Relaxed structures from a DFT study of gaseous MoF4(OH); name: tetrafluoro(hydroxo)molybdenum

They can include metastable forms and fragments. An ion may have rearranged or come apart. Learned potentials proposed many of the starting structures.

The neutral form of MoF4(OH) (4 F, 1 H, 1 Mo and 1 O atoms, doublet), relaxed in ωB97X-D3(BJ):
7
pbc="F F F"
Mo -0.145 -0.278 -0.249
F 0.056 0.207 -1.981
F 1.731 -0.323 -0.051
F -1.999 -0.206 -0.422
F -0.262 -1.897 0.551
O -0.136 1.132 0.924
H 0.756 1.366 1.228

The anion of MoF4(OH) (4 F, 1 H, 1 Mo and 1 O atoms, charge -1, triplet), relaxed in ωB97X-D3(BJ):
7
pbc="F F F"
Mo 0.175 -0.236 -0.216
F 0.194 0.235 -2.042
F 2.145 -0.331 -0.203
F -1.827 -0.095 -0.187
F 0.067 -2.032 0.353
O 0.092 1.132 1.08
H -0.846 1.326 1.216
